Relaxed surfaces of SbAu5Li5 (P3m1)

Miller indices refer to the conventional cell with roughly a = 4.4 Å, c = 10.8 Å. A slab's termination, or an adsorbate's site, needn't be the most stable one. Unless it was free, the lattice is the bulk crystal's, which may come from another functional.

A (0001) slab (5 Au, 5 Li and 1 Sb atoms), relaxed in r2SCAN+rVV10 with the first 4 atoms held:
11
Lattice="4.3908 0 0 -2.1954 3.8025 0 0 0 23.4376" pbc="T T F"
Au 0 0 10.063
Li 0 2.535 10.91
Au 2.195 1.268 11.673
Li 0 0 12.608
Sb 0 0 7.251
Au 0 2.535 8.189
Li 2.195 1.268 8.991
Au 0 2.535 13.553
Li 2.195 1.268 14.482
Au 0 0 15.171
Li 0 2.535 16.185

A (11-20) slab (25 Au, 25 Li and 5 Sb atoms), relaxed in r2SCAN+rVV10:
55
Lattice="7.605 0 0 0 10.7899 0 0 0 23.0616" pbc="T T F"
Sb 3.6 0.054 6.681
Li 1.189 1.73 7.013
Li 6.339 3.786 7.015
Li 3.847 5.493 6.986
Li 1.339 7.23 7.036
Li 6.293 9.246 7.091
Au 1.336 4.514 7.326
Au 6.369 6.48 7.346
Au 3.947 8.153 7.273
Au 5.998 1.085 7.358
Au 3.755 2.879 7.352
Au 2.597 0.932 9.218
Sb 0.032 10.763 9.225
Au 7.525 2.871 9.296
Au 5.045 4.573 9.32
Au 2.625 6.496 9.277
Au 0.124 8.027 9.338
Li 2.626 9.171 9.292
Li 2.509 3.742 9.41
Li 0.039 5.446 9.381
Li 5.133 7.32 9.413
Li 5.02 1.855 9.528
Sb 3.8 0.024 11.531
Au 6.424 0.915 11.531
Li 1.318 1.673 11.531
Au 3.734 2.947 11.531
Li 6.28 3.705 11.531
Au 1.181 4.393 11.531
Li 3.766 5.481 11.531
Au 6.371 6.418 11.531
Li 1.32 7.131 11.531
Au 3.807 8.048 11.531
Li 6.405 9.105 11.531
Li 5.02 1.855 13.534
Li 5.133 7.32 13.649
Li 2.509 3.742 13.652
Au 5.045 4.573 13.742
Li 0.039 5.446 13.68
Au 0.124 8.027 13.723
Au 2.597 0.932 13.844
Au 7.525 2.871 13.765
Au 2.625 6.496 13.785
Li 2.626 9.171 13.769
Sb 0.032 10.763 13.837
Au 5.998 1.085 15.704
Au 3.755 2.879 15.709
Au 1.336 4.514 15.735
Au 6.369 6.48 15.716
Au 3.947 8.153 15.789
Li 1.189 1.73 16.049
Li 6.339 3.786 16.047
Li 1.339 7.23 16.025
Li 6.293 9.246 15.971
Li 3.847 5.493 16.075
Sb 3.6 0.054 16.38

A (01-14) slab (25 Au, 25 Li and 5 Sb atoms), relaxed in r2SCAN+rVV10 with the first 11 atoms held:
55
Lattice="4.3908 0 0 0 18.6486 0 0 0 23.326" pbc="T T F"
Au 0 7.89 11.54
Li 2.195 0.085 11.589
Au 0 4.733 11.609
Li 2.195 9.413 11.583
Au 0 14.077 11.58
Sb 2.195 3.097 11.725
Li 2.195 6.22 11.703
Au 0 10.888 11.694
Li 2.195 12.463 11.665
Li 2.195 15.569 11.668
Au 0 17.04 11.786
Li 2.195 3.286 6.892
Li 2.195 9.284 6.999
Sb 2.195 15.195 7.029
Li 2.195 6.293 7.066
Li 2.195 12.383 7.056
Au 0 7.754 7.396
Au 0 10.687 7.411
Au 0 16.692 7.377
Li 2.195 18.321 7.383
Au 0 1.966 7.475
Au 0 4.746 7.475
Au 2.195 4.817 9.34
Au 2.195 1.566 9.398
Au 2.195 10.953 9.372
Li 0 12.469 9.377
Sb 0 18.507 9.404
Li 0 6.319 9.497
Au 2.195 7.832 9.463
Li 0 9.37 9.488
Au 2.195 13.947 9.48
Li 0 15.516 9.49
Li 0 3.076 9.7
Li 0 3.061 13.654
Au 2.195 10.99 13.746
Li 0 0.005 13.767
Li 0 12.508 13.767
Li 0 15.511 13.813
Au 2.195 17.105 13.789
Sb 0 6.297 13.92
Au 2.195 14.007 13.851
Au 2.195 1.469 14.037
Au 2.195 7.947 14.025
Li 0 9.391 13.984
Au 0 17.054 15.837
Au 0 1.458 15.885
Au 0 4.28 15.886
Au 0 14.078 15.885
Li 2.195 6.155 15.979
Au 0 11.218 15.982
Sb 2.195 9.625 16.229
Li 2.195 15.568 16.208
Li 2.195 18.535 16.232
Li 2.195 12.603 16.321
Li 2.195 2.881 16.527

A (01-13) slab (20 Au, 20 Li and 4 Sb atoms), relaxed in r2SCAN+rVV10 with the first 16 atoms held:
44
Lattice="4.3908 0 0 -2.1954 15.7021 0 0 0 24.4361" pbc="T T F"
Sb 2.195 15.696 10.674
Au 2.195 1.631 10.789
Li 0 3.09 11.091
Au 2.195 4.766 11.164
Li 0 6.268 11.42
Au 2.195 7.713 11.736
Li 0 9.277 11.928
Au 2.195 10.887 12.07
Li 0 12.352 12.366
Au 2.195 13.791 12.689
Li 0 15.496 12.731
Sb 2.195 2.757 13.287
Au 0 4.393 13.402
Li 2.195 5.852 13.704
Au 0 7.528 13.777
Li 2.195 9.031 14.033
Li 0 6.775 7.139
Li 0.001 9.959 7.379
Au 2.196 8.322 7.536
Sb -0.003 12.771 7.844
Au 2.192 14.242 8.379
Li 2.193 0.135 8.514
Li 2.199 3.631 8.485
Au 0.006 2.214 8.778
Au 0.001 5.017 9.16
Li 2.197 6.516 9.299
Au 0.001 8.096 9.469
Li 2.197 9.604 9.781
Au 0.002 11.044 9.97
Li 2.199 12.638 10.201
Au 0 10.478 14.306
Li 2.196 11.964 14.466
Au 0.001 13.588 14.685
Li 2.196 15.225 14.739
Au 2.196 0.93 15.315
Li 0.003 2.746 15.587
Sb 0.002 5.769 15.932
Au 2.198 7.374 15.987
Au 2.197 10.225 16.334
Li 0.002 8.701 16.564
Au 2.198 13.191 16.638
Li 0.002 11.697 16.862
Au 0 0.408 16.993
Li 0.001 14.698 17.302
